Relaxed structures: P4/mmm MnIr(112) on R-3c LaAlO3(11-20)

2 cells of MnIr(112) on 1 of LaAlO3(11-20), with [11-1] along [1-10-1]; the film is strained by +1.2% and −2.1% in the plane and +0.5% along its normal. The learned potential PET-MAD placed the film on the substrate, for up to three pairs of terminations. DFT then relaxed up to 6 Å on each side of the interface, with the rest of the substrate held and the rest of the film rigid, and the same atoms of each slab alone.

The interface (14 Al, 18 Ir, 14 La, 18 Mn and 42 O atoms), relaxed in r2SCAN+rVV10:
106
Lattice="5.3394 0 0 -0.0204 7.5582 0 0 0 44.8" pbc="T T F"
O 1.657 0.021 7.167
O 1.631 3.772 7.211
O 5.159 5.679 8.013
La 2.596 5.682 8.135
La 2.603 1.896 8.154
O 5.227 1.883 8.18
Al 0.139 3.81 8.281
Al 0.149 7.535 8.258
O 3.912 3.824 9.363
O 3.961 7.517 9.442
O 1.243 7.45 9.683
O 1.189 3.871 9.752
O 2.647 1.891 10.754
Al 2.665 0.006 10.879
La 5.32 1.877 10.882
Al 2.667 3.773 10.878
La 5.282 5.689 10.906
O 2.71 5.666 10.997
O 4.091 3.672 12.121
O 1.333 0.093 12.232
O 3.996 0.099 12.226
O 1.436 3.693 12.341
O -0.015 5.669 13.405
Al 0 0 13.556
La 2.665 1.89 13.556
Al -0.01 3.779 13.556
La 2.654 5.669 13.556
O -0.005 1.89 13.707
O 3.919 3.885 14.818
O 1.39 7.452 14.818
O 1.249 3.885 14.969
O 4.06 7.452 14.969
O 2.665 1.89 16.08
Al 2.67 0 16.231
La -0.005 1.89 16.231
Al 2.659 3.779 16.231
La -0.015 5.669 16.231
O 2.654 5.669 16.381
O 1.26 0.106 17.493
O 4.07 3.673 17.493
O 3.929 0.106 17.643
O 1.4 3.673 17.643
O -0.015 5.669 18.755
Al 0 0 18.906
La 2.665 1.89 18.906
Al -0.01 3.779 18.906
La 2.654 5.669 18.906
O -0.005 1.89 19.056
O 1.42 7.468 20.131
O 1.317 3.878 20.239
O 3.982 3.87 20.25
O 4.079 7.466 20.355
O 2.69 1.888 21.486
La 5.307 1.903 21.581
Al 2.63 3.789 21.588
La -0.013 5.659 21.58
Al 2.635 7.55 21.589
O 2.653 5.67 21.71
O 1.176 0.068 22.736
O 1.23 3.706 22.809
O 3.847 0.049 23.116
O 3.896 3.734 23.05
O 5.236 5.67 24.15
Al 0.053 0.016 24.186
Al 0.051 3.765 24.203
La 2.676 1.901 24.334
O 5.23 1.89 24.275
La 2.687 5.665 24.304
O 1.514 3.809 25.299
O 1.511 7.537 25.263
Mn 1.511 0 27.111
Mn 1.504 3.787 27.134
Ir 4.155 3.785 27.127
Ir 4.142 7.556 27.137
Ir 0.183 1.892 28.359
Mn 2.892 1.895 28.375
Ir 0.175 5.671 28.362
Mn 2.884 5.671 28.38
Ir 1.623 0.004 29.706
Ir 1.612 3.781 29.714
Mn 4.309 0.004 29.762
Mn 4.299 3.782 29.761
Mn 0.376 1.892 31.029
Ir 3.028 1.892 31.047
Mn 0.366 5.673 31.028
Ir 3.017 5.672 31.047
Mn 1.786 0.003 32.377
Ir 4.456 0.003 32.377
Mn 1.776 3.782 32.377
Ir 4.446 3.782 32.377
Ir 0.54 1.892 33.699
Mn 3.209 1.892 33.699
Ir 0.529 5.672 33.699
Mn 3.199 5.672 33.699
Ir 1.973 0.003 35.021
Mn 4.642 0.003 35.021
Ir 1.962 3.782 35.021
Mn 4.632 3.782 35.021
Mn 0.726 1.892 36.343
Ir 3.396 1.892 36.343
Mn 0.716 5.672 36.343
Ir 3.385 5.672 36.343
Mn 2.159 0.003 37.664
Ir 4.829 0.003 37.664
Mn 2.149 3.782 37.664
Ir 4.818 3.782 37.664

The strained slab of P4/mmm MnIr(112) alone (18 Ir and 18 Mn atoms), relaxed in r2SCAN+rVV10:
36
Lattice="5.3394 0 0 -0.0204 7.5582 0 0 0 24" pbc="T T F"
Mn 1.486 0.006 6.692
Mn 1.476 3.786 6.692
Ir 4.14 0.005 6.855
Ir 4.13 3.784 6.855
Ir 0.198 1.895 7.996
Mn 2.864 1.895 8.041
Ir 0.188 5.674 7.996
Mn 2.854 5.675 8.041
Ir 1.636 0.005 9.374
Mn 4.311 0.006 9.376
Ir 1.626 3.784 9.374
Mn 4.3 3.785 9.376
Mn 0.386 1.895 10.666
Ir 3.046 1.895 10.697
Mn 0.376 5.674 10.666
Ir 3.036 5.674 10.697
Mn 1.805 0.005 12
Ir 4.475 0.005 12
Mn 1.795 3.784 12
Ir 4.465 3.784 12
Ir 0.558 1.895 13.322
Mn 3.228 1.895 13.322
Ir 0.548 5.674 13.322
Mn 3.218 5.674 13.322
Ir 1.991 0.005 14.644
Mn 4.661 0.005 14.644
Ir 1.981 3.784 14.644
Mn 4.651 3.784 14.644
Mn 0.744 1.895 15.966
Ir 3.414 1.895 15.966
Mn 0.734 5.674 15.966
Ir 3.404 5.674 15.966
Mn 2.177 0.005 17.288
Ir 4.847 0.005 17.288
Mn 2.167 3.784 17.288
Ir 4.837 3.784 17.288

The interface (14 Al, 18 Ir, 14 La, 18 Mn and 42 O atoms), relaxed in r2SCAN+rVV10:
106
Lattice="5.3394 0 0 -0.0204 7.5582 0 0 0 44.8" pbc="T T F"
O 3.661 0.018 7.214
O 1.663 3.761 7.21
O -0.013 5.671 8.117
La 2.653 5.672 8.137
O -0.005 1.888 8.242
La 2.662 1.891 8.178
Al 0.2 3.797 8.304
Al 5.107 7.542 8.305
O 3.891 3.825 9.314
O 1.415 7.513 9.323
O 1.177 3.83 9.813
O 4.129 7.504 9.814
O 2.667 1.89 10.797
Al 2.667 0.007 10.901
La -0.005 1.89 10.904
Al 2.662 3.771 10.9
La -0.015 5.671 10.925
O 2.654 5.668 10.992
O 1.22 0.08 12.117
O 4.11 3.7 12.115
O 3.873 0.086 12.383
O 1.455 3.691 12.383
O -0.015 5.669 13.428
Al 0 0 13.578
La 2.665 1.89 13.578
Al -0.01 3.779 13.578
La 2.654 5.669 13.578
O -0.005 1.89 13.729
O 3.919 3.885 14.841
O 1.39 7.452 14.841
O 1.249 3.885 14.991
O 4.06 7.452 14.991
O 2.665 1.89 16.103
Al 2.67 0 16.253
La -0.005 1.89 16.253
Al 2.659 3.779 16.253
La -0.015 5.669 16.253
O 2.654 5.669 16.404
O 1.26 0.106 17.515
O 4.07 3.673 17.515
O 3.929 0.106 17.666
O 1.4 3.673 17.666
O -0.015 5.669 18.777
Al 0 0 18.928
La 2.665 1.89 18.928
Al -0.01 3.779 18.928
La 2.654 5.669 18.928
O -0.005 1.89 19.078
O 3.874 3.871 20.141
O 1.433 7.466 20.142
O 1.209 3.859 20.403
O 4.098 7.479 20.402
O 2.663 1.891 21.5
La 5.334 1.888 21.581
Al 2.672 3.787 21.624
La 5.324 5.67 21.585
Al 2.634 7.552 21.625
O 2.653 5.671 21.727
O 1.181 0.056 22.743
O 4.144 3.723 22.741
O 3.813 0.05 23.197
O 1.516 3.728 23.198
Al 0.061 0.016 24.148
Al 5.265 3.763 24.136
O -0.015 5.666 24.131
O 5.334 1.893 24.257
La 2.655 5.67 24.41
La 2.666 1.887 24.481
O 3.972 3.813 25.437
O 1.355 7.523 25.426
Ir 2.599 3.784 27.078
Mn 5.266 3.776 27.062
Mn 0.054 7.55 27.064
Ir 2.723 7.55 27.098
Ir 1.293 1.927 28.372
Mn 3.936 1.852 28.377
Ir 1.28 5.626 28.381
Mn 3.926 5.698 28.384
Mn 2.515 3.774 29.738
Ir 5.18 3.775 29.706
Mn 2.522 7.555 29.699
Ir 5.198 7.556 29.692
Mn 1.106 1.885 31.012
Ir 3.784 1.882 31.032
Mn 1.095 5.666 31.013
Ir 3.773 5.669 31.033
Ir 2.364 3.776 32.348
Mn 5.033 3.776 32.348
Ir 2.353 7.555 32.348
Mn 5.023 7.555 32.348
Ir 0.941 1.886 33.67
Mn 3.611 1.886 33.67
Ir 0.931 5.665 33.67
Mn 3.6 5.665 33.67
Mn 2.178 3.776 34.992
Ir 4.847 3.776 34.992
Mn 2.167 7.555 34.992
Ir 4.837 7.555 34.992
Mn 0.755 1.886 36.314
Ir 3.425 1.886 36.314
Mn 0.745 5.665 36.314
Ir 3.414 5.665 36.314
Ir 1.992 3.776 37.636
Mn 4.661 3.776 37.636
Ir 1.981 7.555 37.636
Mn 4.651 7.555 37.636

The interface (14 Al, 18 Ir, 14 La, 18 Mn and 42 O atoms), relaxed in r2SCAN+rVV10:
106
Lattice="5.3394 0 0 -0.0204 7.5582 0 0 0 44.8" pbc="T T F"
O 1.689 0.021 7.202
O 3.636 3.759 7.203
O -0.015 5.668 8.097
La 2.654 5.67 8.143
O -0.003 1.89 8.23
La 2.665 1.893 8.187
Al 5.11 3.799 8.291
Al 0.199 7.539 8.291
O 1.404 3.832 9.356
O 3.905 7.505 9.351
O 4.12 3.844 9.781
O 1.188 7.489 9.779
O 2.665 1.889 10.789
Al 2.655 0.007 10.906
La 5.334 1.892 10.911
Al 2.674 3.772 10.907
La 5.323 5.67 10.925
O 2.656 5.67 11.011
O 4.045 0.082 12.199
O 1.286 3.697 12.202
O 1.388 0.105 12.309
O 3.943 3.671 12.308
O -0.015 5.669 13.434
Al 0 0 13.584
La 2.665 1.89 13.584
Al -0.01 3.779 13.584
La 2.654 5.669 13.584
O -0.005 1.89 13.734
O 3.919 3.885 14.846
O 1.39 7.452 14.846
O 1.249 3.885 14.997
O 4.06 7.452 14.997
O 2.665 1.89 16.108
Al 2.67 0 16.259
La -0.005 1.89 16.259
Al 2.659 3.779 16.259
La -0.015 5.669 16.259
O 2.654 5.669 16.409
O 1.26 0.106 17.521
O 4.07 3.673 17.521
O 3.929 0.106 17.671
O 1.4 3.673 17.671
O -0.015 5.669 18.783
Al 0 0 18.934
La 2.665 1.89 18.934
Al -0.01 3.779 18.934
La 2.654 5.669 18.934
O -0.005 1.89 19.084
O 1.349 3.89 20.241
O 3.959 7.443 20.241
O 4.022 3.87 20.317
O 1.286 7.472 20.316
O 2.669 1.892 21.478
La 5.334 1.891 21.598
Al 2.631 3.787 21.627
La -0.015 5.667 21.59
Al 2.675 7.553 21.625
O 2.648 5.67 21.753
O 4.106 0.074 22.803
O 1.218 3.698 22.804
O 1.478 0.07 23.147
O 3.85 3.72 23.149
O -0.008 5.672 24.131
Al 5.267 0.019 24.155
Al 0.059 3.76 24.168
O 5.329 1.887 24.29
La 2.655 5.668 24.397
La 2.666 1.894 24.475
O 1.371 3.826 25.451
O 3.959 7.509 25.46
Ir 2.601 0.011 27.08
Mn 5.274 0.01 27.074
Mn 0.073 3.791 27.077
Ir 2.746 3.791 27.1
Ir 1.296 1.859 28.384
Mn 3.938 1.932 28.386
Mn 3.928 5.647 28.392
Ir 1.284 5.72 28.389
Mn 2.529 0.012 29.749
Ir 5.194 0.012 29.716
Mn 2.533 3.789 29.708
Ir 5.21 3.79 29.699
Mn 1.108 1.902 31.022
Ir 3.788 1.905 31.042
Mn 1.097 5.678 31.023
Ir 3.776 5.676 31.042
Ir 2.378 0.011 32.358
Mn 5.048 0.011 32.358
Ir 2.368 3.79 32.358
Mn 5.037 3.79 32.358
Ir 0.945 1.901 33.68
Mn 3.615 1.901 33.68
Ir 0.935 5.68 33.68
Mn 3.604 5.68 33.68
Mn 2.192 0.011 35.002
Ir 4.861 0.011 35.002
Mn 2.182 3.79 35.002
Ir 4.851 3.79 35.002
Mn 0.759 1.901 36.324
Ir 3.428 1.901 36.324
Mn 0.748 5.68 36.324
Ir 3.418 5.68 36.324
Ir 2.006 0.011 37.646
Mn 4.675 0.011 37.646
Ir 1.995 3.79 37.646
Mn 4.665 3.79 37.646
